Relaxed point defects in InSbO4 (P2/c)

Each is one defect in a periodic cell, named by the atoms that it adds and removes. Nearby atoms may have rearranged, and its site needn't be the most stable one. Unless it was free, the lattice is the bulk crystal's, which may come from another functional.

O in place of one Sb atom (In16O65Sb15, charge -1, atomic moments summing to 1.7 μB), loosely relaxed in r2SCAN:
96
Lattice="9.6315 -5.7632 -0.1655 -9.6315 -5.7632 0.1655 0.359 -5.7632 -10.4527" pbc="T T T"
O 8.761 -12.029 -10.512
O 4.11 -12.04 -10.222
O -0.713 -12.073 -10.092
O -5.464 -12.111 -9.993
O 3.91 -9.28 -9.989
O -0.574 -14.866 -9.857
O -0.912 -9.304 -9.927
O -5.802 -9.334 -9.804
In 2.753 -13.324 -9.238
Sb 5.12 -10.559 -9.227
In 2.606 -7.512 -9.183
O 0.31 -15.64 -9.143
In -2.137 -13.323 -9.054
Sb -4.505 -10.559 -9.066
Sb 0.307 -10.564 -9.145
In -1.985 -7.51 -9.106
O 6.42 -9.336 -8.49
O 1.191 -14.863 -8.423
O 1.528 -9.305 -8.365
O 6.081 -12.11 -8.3
O -3.295 -9.28 -8.305
O 1.328 -12.073 -8.201
O -3.494 -12.04 -8.07
O 1.488 -6.279 -7.943
O 4.004 -10.952 -7.58
O -0.809 -10.972 -7.512
O -5.609 -10.923 -7.406
O 3.852 -7.964 -7.436
O -1.01 -5.409 -7.364
O -1.032 -13.716 -7.306
O -5.883 -7.982 -7.257
O -0.949 -8.043 -7.336
In 7.468 -9.676 -6.659
Sb 0.221 -12.459 -6.557
In 2.626 -9.582 -6.587
Sb 0.223 -6.692 -6.551
Sb 5.022 -6.689 -6.607
In -7.084 -9.728 -6.454
In -2.201 -9.622 -6.529
Sb -4.625 -6.715 -6.467
O 1.427 -13.773 -5.808
O 6.25 -7.975 -5.846
O 6.02 -10.976 -5.666
O -3.393 -7.971 -5.675
O 1.413 -7.988 -5.69
O 1.245 -10.972 -5.609
O -3.588 -10.958 -5.489
O 1.198 -5.178 -5.53
O 3.921 -6.34 -4.955
O -0.889 -12.11 -4.917
O 3.731 -9.351 -4.786
O -5.712 -6.372 -4.798
O -0.855 -6.403 -4.803
O -5.915 -9.351 -4.659
O -1.101 -9.363 -4.723
O -1.095 -3.592 -4.688
In 7.361 -7.682 -4.066
Sb 0.144 -10.625 -3.952
Sb 4.944 -10.631 -4.003
In -2.263 -7.717 -3.859
In 2.532 -7.682 -3.938
Sb 0.113 -4.863 -3.887
Sb -4.688 -10.594 -3.836
In -7.107 -7.716 -3.816
O 1.354 -9.354 -3.153
O 6.159 -9.351 -3.222
O 5.967 -6.341 -3.051
O 1.357 -3.599 -3.12
O 1.115 -12.165 -3.037
O -3.459 -9.351 -3.017
O -3.661 -6.374 -2.878
O 1.147 -6.348 -2.924
O 3.842 -5.196 -2.352
O -0.941 -10.939 -2.309
O 3.64 -7.976 -2.157
O -5.763 -5.213 -2.175
O -0.989 -5.208 -2.23
O -1.156 -2.225 -2.147
O -5.982 -7.971 -1.998
O -1.17 -8.01 -2.029
Sb 4.867 -6.687 -1.399
In 2.419 -9.674 -1.346
Sb 0.037 -6.694 -1.285
In 2.453 -3.857 -1.312
In -2.374 -3.818 -1.252
Sb 0.036 -0.928 -1.291
In -2.293 -9.727 -1.221
Sb -4.749 -6.715 -1.21
O 6.04 -7.959 -0.568
O 1.287 -7.952 -0.531
O 1.206 -2.279 -0.501
O -3.491 -7.981 -0.417
O 5.864 -5.157 -0.435
O -8.364 -5.409 -0.3
O -3.748 -5.188 -0.261
O 1.064 -5.208 -0.327

O in place of one Sb atom (In16O65Sb15, charge -3), loosely relaxed in r2SCAN:
96
Lattice="9.6315 -5.7632 -0.1655 -9.6315 -5.7632 0.1655 0.359 -5.7632 -10.4527" pbc="T T T"
O 8.711 -11.95 -10.583
O 4.055 -12.036 -10.23
O -0.725 -12.03 -10.083
O -5.395 -12.139 -9.972
O 3.886 -9.263 -9.986
O -0.603 -14.741 -9.922
O -0.92 -9.261 -9.91
O -5.763 -9.353 -9.819
In 2.727 -13.383 -9.229
Sb 5.069 -10.557 -9.22
In 2.554 -7.4 -9.22
O 0.268 -15.59 -9.089
In -2.108 -13.38 -9.069
Sb -4.456 -10.557 -9.075
Sb 0.308 -10.526 -9.147
In -1.936 -7.398 -9.068
O 6.386 -9.359 -8.48
O 1.232 -14.75 -8.371
O 1.543 -9.267 -8.384
O 6.003 -12.145 -8.327
O -3.27 -9.267 -8.306
O 1.341 -12.036 -8.213
O -3.442 -12.039 -8.066
O 1.522 -6.197 -7.879
O 3.983 -10.939 -7.557
O -0.796 -10.968 -7.515
O 3.849 -7.931 -7.47
O -5.554 -10.905 -7.409
O -0.876 -8.111 -7.366
O -1.066 -13.703 -7.267
O -1.144 -5.54 -7.338
O -5.89 -7.984 -7.237
In 7.499 -9.715 -6.683
Sb 0.241 -12.471 -6.584
In 2.624 -9.529 -6.599
Sb 0.193 -6.676 -6.551
Sb 5.039 -6.694 -6.616
In -7.169 -9.782 -6.55
In -2.185 -9.623 -6.539
Sb -4.64 -6.72 -6.456
O 1.426 -13.775 -5.8
O 6.24 -7.998 -5.847
O 6.006 -10.975 -5.67
O -3.381 -7.969 -5.678
O 1.406 -7.971 -5.674
O 1.257 -10.961 -5.641
O -3.563 -10.974 -5.478
O 1.162 -5.171 -5.503
O 3.935 -6.36 -4.958
O -0.878 -12.112 -4.943
O 3.728 -9.355 -4.783
O -5.713 -6.387 -4.782
O -0.857 -6.433 -4.75
O -5.929 -9.392 -4.692
O -1.091 -9.379 -4.731
O -1.107 -3.61 -4.683
In 7.37 -7.68 -4.083
Sb 0.17 -10.643 -3.981
Sb 4.947 -10.634 -4.005
In 2.525 -7.68 -3.922
Sb 0.089 -4.881 -3.86
Sb -4.686 -10.602 -3.837
In -7.105 -7.755 -3.832
In -2.268 -7.761 -3.839
O 1.367 -9.372 -3.16
O 6.167 -9.356 -3.223
O 1.12 -12.189 -3.083
O 5.953 -6.363 -3.05
O 1.35 -3.615 -3.112
O -3.442 -9.394 -2.981
O -3.66 -6.388 -2.894
O 1.14 -6.348 -2.898
O 3.819 -5.212 -2.365
O -0.909 -10.934 -2.344
O 3.653 -7.999 -2.16
O -5.745 -5.211 -2.173
O -0.998 -5.196 -2.2
O -1.145 -2.204 -2.163
O -5.992 -7.969 -1.997
O -1.17 -8.011 -2.03
Sb 4.851 -6.694 -1.39
In 2.394 -9.714 -1.327
Sb 0.02 -6.703 -1.257
In 2.441 -3.855 -1.301
Sb 0.06 -0.901 -1.286
Sb -4.732 -6.721 -1.218
In -2.364 -3.763 -1.239
In -2.199 -9.789 -1.115
O 1.327 -7.936 -0.577
O 6.042 -7.93 -0.535
O 1.14 -2.33 -0.478
O -3.488 -7.986 -0.437
O 5.804 -5.139 -0.436
O -8.257 -5.507 -0.324
O -3.725 -5.176 -0.283
O 1.054 -5.199 -0.327

O in place of one Sb atom (In16O65Sb15, charge -2, atomic moments summing to 0.9 μB), loosely relaxed in r2SCAN:
96
Lattice="9.6315 -5.7632 -0.1655 -9.6315 -5.7632 0.1655 0.359 -5.7632 -10.4527" pbc="T T T"
O 8.699 -11.971 -10.571
O 4.075 -12.029 -10.227
O -0.716 -12.074 -10.076
O -5.424 -12.123 -9.984
O 3.896 -9.268 -9.981
O -0.579 -14.874 -9.861
O -0.917 -9.291 -9.922
O -5.792 -9.344 -9.805
In 2.757 -13.342 -9.233
Sb 5.092 -10.553 -9.216
In 2.582 -7.446 -9.186
O 0.311 -15.672 -9.146
In -2.14 -13.342 -9.058
Sb -4.476 -10.553 -9.077
Sb 0.307 -10.55 -9.147
In -1.968 -7.451 -9.111
O 6.409 -9.344 -8.488
O 1.197 -14.869 -8.423
O 1.531 -9.289 -8.373
O 6.042 -12.123 -8.308
O -3.28 -9.268 -8.311
O 1.332 -12.073 -8.213
O -3.459 -12.028 -8.063
O 1.548 -6.208 -7.886
O 3.985 -10.95 -7.569
O -0.797 -10.965 -7.512
O -5.56 -10.913 -7.407
O -0.922 -8.047 -7.365
O 3.869 -7.953 -7.45
O -1.027 -5.4 -7.352
O -1.034 -13.713 -7.311
O -5.891 -7.993 -7.25
In 7.483 -9.697 -6.657
Sb 0.233 -12.464 -6.571
In 2.623 -9.545 -6.591
Sb 0.205 -6.654 -6.562
Sb 5.041 -6.693 -6.606
In -7.115 -9.797 -6.49
In -2.188 -9.606 -6.539
Sb -4.638 -6.721 -6.458
O 1.426 -13.792 -5.831
O 6.262 -7.981 -5.845
O 6.005 -10.975 -5.67
O -3.389 -7.97 -5.674
O 1.396 -7.976 -5.692
O 1.257 -10.972 -5.63
O -3.569 -10.965 -5.48
O 1.194 -5.181 -5.486
O 3.932 -6.349 -4.957
O -0.88 -12.114 -4.938
O 3.727 -9.353 -4.783
O -5.717 -6.384 -4.788
O -0.865 -6.409 -4.772
O -5.921 -9.369 -4.675
O -1.094 -9.369 -4.733
O -1.097 -3.592 -4.674
In 7.375 -7.676 -4.063
Sb 0.163 -10.635 -3.973
Sb 4.945 -10.635 -4.005
In 2.516 -7.677 -3.943
Sb 0.094 -4.873 -3.866
Sb -4.686 -10.595 -3.838
In -7.118 -7.74 -3.83
In -2.255 -7.741 -3.843
O 1.355 -9.355 -3.164
O 6.162 -9.353 -3.226
O 1.122 -12.172 -3.066
O 1.351 -3.607 -3.108
O -3.453 -9.37 -2.999
O 5.956 -6.349 -3.047
O -3.656 -6.385 -2.887
O 1.137 -6.352 -2.9
O -0.936 -10.942 -2.351
O 3.825 -5.202 -2.362
O 3.625 -7.982 -2.16
O -5.746 -5.212 -2.172
O -1 -5.211 -2.208
O -1.14 -2.213 -2.148
O -5.985 -7.97 -1.998
O -1.17 -8.03 -2.005
Sb 4.846 -6.693 -1.397
In 2.406 -9.698 -1.347
Sb 0.025 -6.702 -1.265
In -2.368 -3.783 -1.251
In 2.442 -3.843 -1.299
Sb 0.051 -0.891 -1.278
In -2.261 -9.798 -1.181
Sb -4.734 -6.722 -1.216
O 6.019 -7.954 -0.557
O 1.289 -7.953 -0.525
O 1.176 -2.286 -0.476
O -3.482 -7.994 -0.422
O 5.816 -5.149 -0.435
O -8.343 -5.405 -0.32
O -3.727 -5.187 -0.271
O 1.054 -5.203 -0.327

O in place of one In atom (In15O65Sb16, charge +1, atomic moments summing to 1.7 μB), loosely relaxed in r2SCAN:
96
Lattice="9.6315 -5.7632 -0.1655 -9.6315 -5.7632 0.1655 0.359 -5.7632 -10.4527" pbc="T T T"
O 4.104 -12.04 -10.229
O -0.73 -6.431 -10.155
O -5.504 -12.123 -10.056
O -0.699 -12.117 -10.063
O -0.927 -15.114 -9.962
O 3.917 -9.295 -10.013
O -5.699 -9.386 -9.854
O -0.935 -9.364 -9.915
O 1.923 -13.836 -9.423
Sb 0.199 -16.473 -9.253
Sb 5.101 -10.633 -9.272
In 2.737 -7.651 -9.211
In -2.132 -13.444 -9.099
Sb -4.499 -10.613 -9.083
Sb 0.315 -10.585 -9.096
In -2.141 -7.712 -9.098
O 1.476 -14.948 -8.585
O 6.334 -9.351 -8.463
O 1.514 -9.261 -8.358
O 6.179 -12.087 -8.269
O -3.364 -9.298 -8.208
O 1.364 -6.223 -8.207
O -3.515 -12.098 -8.107
O 1.336 -11.975 -8.103
O -0.848 -10.923 -7.467
O 4.073 -10.938 -7.54
O -0.763 -5.147 -7.517
O -5.635 -10.937 -7.418
O 3.802 -7.938 -7.401
O -0.954 -13.715 -7.348
O -5.736 -7.958 -7.282
O -0.98 -7.921 -7.324
In 7.452 -9.579 -6.681
In 2.634 -9.625 -6.59
Sb 5.016 -6.674 -6.608
Sb 0.226 -12.409 -6.534
In -2.181 -9.609 -6.459
Sb 0.248 -6.665 -6.538
In -6.959 -9.613 -6.432
Sb -4.5 -6.61 -6.442
O 6.256 -7.943 -5.85
O 1.534 -13.695 -5.842
O -3.344 -7.933 -5.664
O 1.454 -7.931 -5.739
O 6.118 -10.92 -5.628
O 1.245 -5.141 -5.612
O -3.586 -10.952 -5.491
O 1.25 -10.924 -5.543
O 3.923 -6.338 -4.952
O -0.857 -12.094 -4.871
O -0.85 -6.31 -4.88
O 3.722 -9.339 -4.781
O -5.652 -6.336 -4.823
O -5.872 -9.318 -4.65
O -1.054 -9.305 -4.68
O -1.061 -3.528 -4.734
In 7.338 -7.639 -4.057
Sb 4.963 -10.592 -4.004
Sb 0.162 -10.585 -3.897
In -2.239 -7.651 -3.867
In 2.541 -7.678 -3.933
Sb 0.141 -4.801 -3.94
Sb -4.683 -10.605 -3.834
In -7.051 -7.672 -3.816
O 6.149 -9.303 -3.226
O -3.444 -9.323 -3.084
O 1.368 -3.558 -3.143
O 1.178 -12.115 -2.984
O 1.357 -9.323 -3.033
O 5.943 -6.342 -3.029
O -3.635 -6.334 -2.891
O 1.131 -6.328 -2.905
O 3.839 -5.184 -2.373
O -0.962 -10.984 -2.276
O -1.017 -5.149 -2.299
O -5.764 -5.238 -2.209
O -1.113 -7.964 -2.059
O 3.574 -7.947 -2.122
O -1.171 -2.231 -2.13
O -5.965 -7.984 -2.028
Sb 0.06 -0.979 -1.361
In -2.387 -9.658 -1.3
In 2.565 -9.71 -1.316
Sb 4.826 -6.679 -1.346
Sb -0.049 -6.569 -1.299
In 2.482 -3.891 -1.34
In -2.403 -3.833 -1.266
Sb -4.746 -6.719 -1.241
O 6.063 -7.975 -0.609
O -3.519 -7.976 -0.465
O 1.261 -2.23 -0.537
O 1.036 -10.995 -0.369
O 5.925 -5.194 -0.441
O 1.112 -8.191 -0.271
O -3.726 -5.227 -0.271
O 1.031 -5.199 -0.346

O in place of one In atom (In15O65Sb16, charge -1), loosely relaxed in r2SCAN:
96
Lattice="9.6315 -5.7632 -0.1655 -9.6315 -5.7632 0.1655 0.359 -5.7632 -10.4527" pbc="T T T"
O 4.068 -11.865 -10.377
O -0.74 -12.09 -10.114
O -0.675 -6.355 -10.109
O -0.955 -15.127 -9.963
O -5.558 -11.995 -10.001
O 3.939 -9.216 -10.016
O -0.91 -9.346 -9.915
O -5.799 -9.324 -9.483
Sb 5.112 -10.584 -9.302
In 2.695 -7.643 -9.175
Sb 0.289 -16.359 -9.149
In -2.059 -13.472 -9.13
Sb 0.326 -10.64 -9.128
In -2.075 -7.676 -9.123
O 3.877 -13.771 -9.003
Sb -4.4 -10.689 -8.976
O 6.336 -9.351 -8.45
O 1.513 -9.299 -8.378
O 1.402 -15.101 -8.337
O 6.127 -12.116 -8.328
O -3.258 -9.348 -8.249
O 1.315 -6.346 -8.17
O -3.469 -12.188 -8.075
O 1.32 -12.034 -8.142
O 4.042 -10.969 -7.596
O -0.852 -10.948 -7.484
O -0.847 -5.242 -7.499
O -5.58 -11.01 -7.379
O -5.689 -8.149 -7.352
O 3.811 -7.994 -7.393
O -1.029 -13.724 -7.3
O -1.014 -7.971 -7.31
In 7.461 -9.626 -6.661
Sb 0.236 -12.443 -6.582
In 2.597 -9.664 -6.608
Sb 5.023 -6.745 -6.58
In -7.113 -9.66 -6.507
In -2.159 -9.636 -6.46
Sb 0.204 -6.701 -6.532
Sb -4.548 -6.637 -6.487
O 1.456 -13.715 -5.777
O 1.423 -7.975 -5.75
O 6.243 -8.001 -5.798
O -3.391 -7.948 -5.687
O 1.234 -10.946 -5.566
O 6.06 -10.942 -5.648
O 1.212 -5.212 -5.57
O -3.574 -10.985 -5.502
O 3.922 -6.36 -4.951
O -0.873 -12.102 -4.894
O -5.701 -6.351 -4.854
O -0.906 -6.333 -4.884
O 3.717 -9.334 -4.814
O -5.914 -9.327 -4.744
O -1.093 -9.325 -4.677
O -1.073 -3.563 -4.699
Sb 4.92 -10.581 -3.992
In 2.518 -7.682 -3.956
In 7.376 -7.653 -4.039
Sb -4.705 -10.58 -3.891
Sb 0.142 -10.608 -3.927
In -2.297 -7.629 -3.886
Sb 0.127 -4.849 -3.906
In -7.099 -7.702 -3.824
O 6.168 -9.328 -3.217
O -3.497 -9.299 -3.104
O 1.351 -9.337 -3.137
O 5.963 -6.313 -3.07
O 1.362 -3.582 -3.132
O 1.146 -12.119 -2.985
O 1.134 -6.341 -2.979
O -3.724 -6.316 -2.884
O 3.845 -5.145 -2.425
O -0.961 -10.953 -2.273
O -1.002 -5.21 -2.283
O 3.653 -7.951 -2.162
O -1.228 -7.933 -2.109
O -5.816 -5.112 -2.136
O -1.174 -2.185 -2.078
O -6.013 -7.929 -2.019
Sb 4.866 -6.63 -1.407
In -2.375 -9.594 -1.322
In 2.364 -9.463 -1.25
Sb 0.048 -6.707 -1.287
In -2.346 -3.854 -1.26
In 2.464 -3.893 -1.317
Sb 0.068 -0.913 -1.317
Sb -4.822 -6.644 -1.218
O 6.034 -7.957 -0.594
O 1.19 -7.961 -0.513
O 5.953 -5.156 -0.472
O 1.278 -2.181 -0.533
O -3.594 -7.914 -0.448
O 0.985 -5.129 -0.389
O 1.072 -10.944 -0.349
O -3.775 -5.156 -0.249

O in place of one In atom (In15O65Sb16, charge -3), loosely relaxed in r2SCAN:
96
Lattice="9.6315 -5.7632 -0.1655 -9.6315 -5.7632 0.1655 0.359 -5.7632 -10.4527" pbc="T T T"
O 4.148 -12.006 -10.255
O -0.697 -12.111 -10.084
O -0.696 -6.376 -10.106
O -5.483 -12.153 -10.022
O 3.929 -9.3 -10.009
O -0.933 -15.13 -9.946
O 1.988 -13.349 -9.915
O -5.579 -9.382 -9.874
O -0.88 -9.359 -9.914
Sb 5.127 -10.63 -9.254
In 2.736 -7.667 -9.184
Sb 0.284 -16.399 -9.137
In -2.075 -13.46 -9.109
Sb -4.462 -10.628 -9.059
Sb 0.346 -10.637 -9.096
In -2.088 -7.693 -9.075
O 6.343 -9.339 -8.459
O 1.52 -9.277 -8.37
O 1.391 -15.149 -8.319
O 6.178 -12.094 -8.271
O -3.231 -9.37 -8.269
O 1.309 -6.396 -8.195
O -3.482 -12.141 -8.103
O 1.367 -11.912 -7.992
O -0.869 -10.945 -7.462
O 4.089 -10.896 -7.548
O -0.85 -5.257 -7.49
O -5.595 -10.978 -7.414
O 3.813 -7.976 -7.382
O -1.018 -13.711 -7.293
O -0.973 -7.984 -7.292
O -5.723 -7.975 -7.223
In 7.433 -9.644 -6.672
In 2.607 -9.674 -6.598
In -6.973 -9.468 -6.573
Sb 5.025 -6.698 -6.614
Sb 0.211 -12.422 -6.521
In -2.185 -9.621 -6.453
Sb -4.604 -6.701 -6.478
Sb 0.243 -6.692 -6.531
O 6.243 -7.974 -5.825
O 1.404 -13.707 -5.714
O 1.442 -7.974 -5.724
O -3.337 -7.94 -5.666
O 6.065 -10.971 -5.641
O 1.25 -5.165 -5.617
O -3.583 -10.969 -5.488
O 1.23 -10.922 -5.505
O 3.936 -6.367 -4.947
O -0.869 -6.325 -4.879
O -0.886 -12.082 -4.847
O 3.722 -9.34 -4.793
O -5.694 -6.329 -4.781
O -5.93 -9.353 -4.656
O -1.07 -9.321 -4.663
O -1.093 -3.553 -4.72
Sb 4.943 -10.606 -4.003
In 7.35 -7.658 -4.044
Sb 0.165 -4.808 -3.974
Sb -4.71 -10.601 -3.853
Sb 0.157 -10.586 -3.876
In 2.538 -7.692 -3.938
In -2.282 -7.641 -3.899
In -7.075 -7.685 -3.809
O 6.16 -9.327 -3.213
O -3.479 -9.329 -3.085
O 1.349 -3.552 -3.119
O 1.157 -12.113 -2.952
O 1.373 -9.332 -3.05
O 1.142 -6.305 -2.99
O 5.956 -6.333 -3.047
O -3.667 -6.337 -2.884
O 3.843 -5.179 -2.37
O -1.01 -5.146 -2.328
O -0.965 -10.957 -2.248
O 3.651 -7.942 -2.159
O -5.771 -5.192 -2.17
O -1.223 -7.926 -2.114
O -1.164 -2.198 -2.097
O -5.974 -7.973 -2.021
Sb 4.869 -6.667 -1.359
Sb -0.035 -6.598 -1.35
In -2.37 -9.618 -1.298
In 2.471 -3.886 -1.328
Sb 0.061 -0.934 -1.302
In 2.534 -9.604 -1.23
Sb -4.762 -6.698 -1.224
In -2.368 -3.845 -1.244
O 1.094 -8.065 -0.659
O 6.119 -7.944 -0.61
O 5.949 -5.17 -0.458
O 1.281 -2.202 -0.533
O -3.547 -7.976 -0.449
O 0.997 -5.139 -0.391
O 1.061 -10.969 -0.342
O -3.691 -5.251 -0.269

O in place of one In atom (In15O65Sb16, charge -2, atomic moments summing to 0.9 μB), loosely relaxed in r2SCAN:
96
Lattice="9.6315 -5.7632 -0.1655 -9.6315 -5.7632 0.1655 0.359 -5.7632 -10.4527" pbc="T T T"
O 4.124 -12.015 -10.262
O -0.683 -12.122 -10.074
O -0.698 -6.369 -10.102
O -0.915 -15.113 -9.962
O -5.494 -12.141 -10.04
O 3.925 -9.301 -10.008
O 2.091 -13.331 -9.883
O -5.601 -9.383 -9.878
O -0.889 -9.357 -9.916
Sb 5.115 -10.639 -9.256
In 2.736 -7.661 -9.185
Sb 0.287 -16.389 -9.138
In -2.088 -13.463 -9.103
Sb -4.472 -10.621 -9.061
Sb 0.329 -10.622 -9.079
In -2.095 -7.688 -9.074
O 6.344 -9.352 -8.468
O 1.391 -15.112 -8.351
O 1.517 -9.273 -8.362
O 6.164 -12.1 -8.276
O -3.232 -9.371 -8.271
O 1.316 -6.376 -8.193
O -3.497 -12.143 -8.109
O 1.344 -11.932 -8.011
O -0.875 -10.94 -7.457
O 4.088 -10.898 -7.545
O -0.841 -5.247 -7.491
O -5.603 -10.975 -7.416
O 3.808 -7.972 -7.384
O -1.03 -13.709 -7.29
O -5.739 -7.969 -7.251
O -0.973 -7.976 -7.291
In 7.427 -9.644 -6.673
In 2.612 -9.669 -6.593
In -6.981 -9.468 -6.581
Sb 5.019 -6.694 -6.615
Sb 0.205 -12.426 -6.521
In -2.189 -9.618 -6.451
Sb -4.61 -6.718 -6.478
Sb 0.244 -6.686 -6.529
O 6.235 -7.975 -5.828
O 1.399 -13.712 -5.714
O 1.444 -7.967 -5.721
O -3.339 -7.949 -5.659
O 6.072 -10.983 -5.647
O 1.253 -5.158 -5.616
O -3.585 -10.971 -5.487
O 1.23 -10.925 -5.507
O 3.935 -6.37 -4.945
O -0.861 -6.327 -4.873
O -0.887 -12.081 -4.847
O 3.719 -9.351 -4.786
O -5.691 -6.341 -4.782
O -5.929 -9.352 -4.663
O -1.065 -9.319 -4.661
O -1.097 -3.557 -4.718
Sb 4.955 -10.617 -4.018
In 7.344 -7.655 -4.048
Sb 0.164 -4.81 -3.977
Sb -4.712 -10.601 -3.855
Sb 0.156 -10.589 -3.876
In 2.54 -7.695 -3.934
In -2.271 -7.649 -3.891
In -7.075 -7.687 -3.809
O 6.155 -9.329 -3.22
O -3.47 -9.335 -3.08
O 1.347 -3.559 -3.118
O 1.156 -12.113 -2.95
O 1.368 -9.333 -3.036
O 1.132 -6.313 -2.961
O 5.951 -6.334 -3.044
O -3.651 -6.343 -2.883
O 3.836 -5.182 -2.374
O -0.969 -10.961 -2.252
O -1.016 -5.138 -2.326
O 3.642 -7.956 -2.155
O -5.764 -5.218 -2.192
O -1.182 -7.93 -2.095
O -1.169 -2.197 -2.097
O -5.969 -7.981 -2.023
Sb 4.857 -6.67 -1.36
In 2.557 -9.672 -1.261
In -2.373 -9.63 -1.289
Sb -0.047 -6.57 -1.343
In 2.474 -3.883 -1.327
Sb 0.055 -0.934 -1.299
Sb -4.754 -6.707 -1.229
In -2.382 -3.834 -1.247
O 1.217 -7.983 -0.619
O 6.109 -7.945 -0.609
O -3.537 -7.977 -0.453
O 5.93 -5.176 -0.453
O 1.279 -2.201 -0.531
O 0.992 -5.14 -0.378
O 1.054 -10.965 -0.348
O -3.699 -5.247 -0.274

Sb in place of one O atom (In16O63Sb17, charge +1), loosely relaxed in r2SCAN:
96
Lattice="9.6315 -5.7632 -0.1655 -9.6315 -5.7632 0.1655 0.359 -5.7632 -10.4527" pbc="T T T"
O 4.146 -12.012 -10.26
O -0.751 -6.458 -10.186
O -0.663 -12.105 -10.057
O -1.058 -15.172 -9.975
O -5.512 -12.108 -10.045
O -0.949 -9.319 -9.968
O 3.942 -9.306 -10.048
O -5.797 -9.376 -9.761
Sb 0.172 -16.534 -9.255
Sb 5.177 -10.552 -9.255
In -2.086 -13.457 -9.182
In 2.896 -13.202 -9.192
Sb 0.309 -10.514 -9.17
In 2.725 -7.652 -9.209
Sb -4.465 -10.622 -9.118
In -2.15 -7.702 -9.099
O 6.382 -9.298 -8.415
O 1.503 -9.227 -8.376
O 6.147 -12.072 -8.298
O -3.323 -9.342 -8.275
O -3.397 -12.137 -8.156
O 1.29 -6.423 -8.16
O 1.348 -11.828 -8.081
Sb 1.246 -14.633 -7.744
O 4.023 -10.956 -7.64
O -5.531 -11.131 -7.507
O -0.917 -10.887 -7.53
O -0.682 -13.788 -7.397
O 3.889 -8.024 -7.437
O -0.889 -5.342 -7.445
O -1.021 -8.037 -7.333
O -5.729 -7.983 -7.205
Sb 5.141 -6.784 -6.685
In 7.448 -9.75 -6.644
In 2.648 -9.619 -6.619
Sb 0.151 -12.146 -6.48
Sb 0.182 -6.784 -6.508
Sb -4.592 -6.677 -6.451
In -2.248 -9.571 -6.447
In -6.722 -10.18 -6.125
O 6.412 -7.976 -5.902
O 1.334 -13.51 -5.814
O 6.003 -10.941 -5.655
O 1.44 -8.018 -5.738
O -3.366 -7.917 -5.63
O -3.586 -10.978 -5.536
O 1.191 -10.78 -5.51
O 1.227 -5.396 -5.43
O 3.92 -6.29 -5.069
O -0.97 -11.985 -4.873
O -0.933 -6.351 -4.855
O 3.746 -9.274 -4.815
O -5.75 -6.292 -4.817
O -1.029 -3.586 -4.753
O -1.099 -9.267 -4.675
O -5.803 -9.305 -4.548
In 7.415 -7.708 -4.07
Sb 4.896 -10.583 -3.998
In 2.522 -7.655 -3.964
In -7.109 -7.663 -3.859
Sb 0.108 -4.889 -3.878
Sb -4.609 -10.64 -3.832
Sb 0.102 -10.513 -3.849
In -2.286 -7.624 -3.834
O 6.171 -9.334 -3.264
O 1.371 -3.589 -3.199
O -3.431 -9.343 -3.083
O 1.347 -9.29 -3.07
O 5.989 -6.389 -3.094
O 1.113 -12.11 -3.043
O -3.71 -6.32 -2.897
O 1.154 -6.344 -2.905
O 3.882 -5.212 -2.385
O -0.994 -10.992 -2.258
O 3.645 -7.96 -2.182
O -5.817 -5.167 -2.173
O -0.986 -5.216 -2.237
O -6.027 -7.953 -2.056
O -1.165 -7.962 -2.063
O -1.158 -2.257 -2.133
Sb 4.886 -6.701 -1.427
In 2.472 -3.875 -1.387
Sb 0.071 -0.992 -1.379
In -2.394 -9.629 -1.313
In 2.437 -9.608 -1.295
Sb -4.81 -6.698 -1.26
Sb 0.061 -6.707 -1.265
In -2.392 -3.878 -1.3
O 6.036 -8.002 -0.612
O 1.262 -2.251 -0.554
O -3.593 -7.963 -0.489
O 1.292 -7.946 -0.466
O 5.898 -5.215 -0.461
O 1.044 -11.043 -0.414
O -3.759 -5.204 -0.31
O 1.069 -5.176 -0.341
